Relaxed surfaces of HfCuGe (Pnma)

Miller indices refer to the conventional cell with roughly a = 6.5 Å, b = 3.9 Å, c = 7.4 Å. A slab's termination, or an adsorbate's site, needn't be the most stable one. Unless it was free, the lattice is the bulk crystal's, which may come from another functional.

A (210) slab with O added as an adsorbate (12 Cu, 12 Ge, 12 Hf and 1 O atoms), relaxed in r2SCAN with the first 18 atoms held:
37
Lattice="7.3737 0 0 0 10.2076 0 0 0 21.5332" pbc="T T F"
Ge 4.566 0.34 6.258
Ge 6.495 5.443 6.258
Hf 5.887 2.785 6.643
Hf 5.174 7.889 6.643
Cu 4.122 4.885 6.902
Cu 6.939 9.989 6.902
Cu 3.236 2.296 7.113
Cu 0.451 7.4 7.113
Ge 0.869 1.744 7.468
Hf 1.377 4.475 7.536
Ge 2.818 6.848 7.468
Hf 2.31 9.578 7.536
Ge 4.512 3.415 8.874
Ge 6.548 8.519 8.874
Hf 5.104 0.725 9.043
Hf 5.957 5.829 9.043
Cu 6.926 2.799 9.374
Cu 4.135 7.903 9.374
Cu 0.472 0.201 9.666
Cu 3.25 5.364 9.663
Hf 2.281 2.332 9.978
Hf 1.399 7.437 10.026
Ge 2.852 9.845 10.149
Ge 0.842 4.727 10.153
Ge 6.521 1.347 11.437
Hf 5.069 3.665 11.497
Ge 4.599 6.412 11.579
Hf 6.147 8.783 11.64
Cu 4.164 0.726 11.886
Cu 6.959 5.818 11.896
Cu 0.458 3.235 12.125
Cu 3.321 8.396 12.097
Hf 1.412 0.188 12.406
Hf 2.281 5.221 12.392
Ge 2.824 2.615 12.776
Ge 1.134 7.532 12.885
O 0.021 9.085 13.257

A (210) slab with O added as an adsorbate (12 Cu, 12 Ge, 12 Hf and 1 O atoms), relaxed in r2SCAN with the first 18 atoms held:
37
Lattice="7.3737 0 0 0 10.2076 0 0 0 21.5332" pbc="T T F"
Ge 4.566 0.34 6.258
Ge 6.495 5.443 6.258
Hf 5.887 2.785 6.643
Hf 5.174 7.889 6.643
Cu 4.122 4.885 6.902
Cu 6.939 9.989 6.902
Cu 3.236 2.296 7.113
Cu 0.451 7.4 7.113
Ge 0.869 1.744 7.468
Hf 1.377 4.475 7.536
Ge 2.818 6.848 7.468
Hf 2.31 9.578 7.536
Ge 4.512 3.415 8.874
Ge 6.548 8.519 8.874
Hf 5.104 0.725 9.043
Hf 5.957 5.829 9.043
Cu 6.926 2.799 9.374
Cu 4.135 7.903 9.374
Cu 0.46 0.224 9.63
Cu 3.216 5.336 9.625
Hf 2.261 2.317 10.02
Hf 1.431 7.438 10.016
Ge 0.821 4.753 10.155
Ge 2.855 9.836 10.16
Ge 6.594 1.361 11.5
Hf 5.051 3.667 11.493
Ge 4.541 6.337 11.49
Hf 5.837 8.84 11.664
Cu 4.174 0.987 11.852
Cu 6.904 5.843 11.937
Cu 0.413 3.327 12.148
Cu 3.105 8.125 12.199
Hf 1.489 0.223 12.38
Hf 2.18 5.367 12.4
Ge 2.757 2.746 12.816
Ge 0.782 7.801 12.815
O 4.454 9.438 12.865

A (210) slab (12 Cu, 12 Ge and 12 Hf atoms), relaxed in r2SCAN with the first 18 atoms held:
36
Lattice="7.3737 0 0 0 10.2076 0 0 0 21.5332" pbc="T T F"
Ge 4.566 0.34 6.258
Ge 6.495 5.443 6.258
Hf 5.887 2.785 6.643
Hf 5.174 7.889 6.643
Cu 4.122 4.885 6.902
Cu 6.939 9.989 6.902
Cu 3.236 2.296 7.113
Cu 0.451 7.4 7.113
Ge 0.869 1.744 7.468
Hf 1.377 4.475 7.536
Ge 2.818 6.848 7.468
Hf 2.31 9.578 7.536
Ge 4.512 3.415 8.874
Ge 6.548 8.519 8.874
Hf 5.104 0.725 9.043
Hf 5.957 5.829 9.043
Cu 6.926 2.799 9.374
Cu 4.135 7.903 9.374
Cu 0.45 0.247 9.656
Cu 3.238 5.352 9.661
Hf 2.273 2.321 9.988
Hf 1.415 7.427 9.988
Ge 0.828 4.733 10.158
Ge 2.86 9.837 10.158
Hf 5.061 3.675 11.498
Hf 5.997 8.778 11.5
Ge 6.5 1.301 11.569
Ge 4.556 6.406 11.567
Cu 4.135 0.753 11.913
Cu 6.922 5.86 11.91
Cu 0.434 3.262 12.125
Cu 3.252 8.369 12.129
Hf 1.481 0.256 12.39
Hf 2.2 5.365 12.39
Ge 2.804 2.704 12.775
Ge 0.88 7.807 12.78
